Relaxed structures from a DFT study of gaseous ReO3(OMe); name: methoxotrioxorhenium

They can include metastable forms and fragments. An ion may have rearranged or come apart. Learned potentials proposed many of the starting structures.

The neutral form of ReO3(OMe) (1 C, 3 H, 4 O and 1 Re atoms, singlet), relaxed in ωB97X-D3(BJ):
9
pbc="F F F"
Re 1.101 0.121 0.887
O 2.277 -0.057 -0.318
O 0.853 1.771 1.177
O 1.564 -0.677 2.305
C -1.191 -0.205 -0.872
O -0.481 -0.626 0.299
H -1.476 0.845 -0.777
H -2.082 -0.827 -0.945
H -0.566 -0.345 -1.757

The cation of ReO3(OMe) (1 C, 3 H, 4 O and 1 Re atoms, charge +1, doublet), relaxed in ωB97X-D3(BJ):
9
pbc="F F F"
Re 1.215 0.231 0.796
O 2.67 -0.882 0.615
O 1.859 1.773 0.732
O 0.538 -0.026 2.293
C -1.357 -0.234 -0.911
O 0.032 -0.016 -0.5
H -1.697 0.699 -1.354
H -1.933 -0.507 -0.028
H -1.327 -1.039 -1.642

The anion of ReO3(OMe) (1 C, 3 H, 4 O and 1 Re atoms, charge -1, doublet), relaxed in ωB97X-D3(BJ):
9
pbc="F F F"
Re 1.276 -0.037 0.832
O 2.803 -0.056 0.031
O 0.507 1.552 0.703
O 1.252 -0.6 2.463
C -1.208 -0.137 -0.825
O -0.122 -0.824 -0.248
H -1.193 0.923 -0.556
H -2.15 -0.586 -0.481
H -1.164 -0.234 -1.919
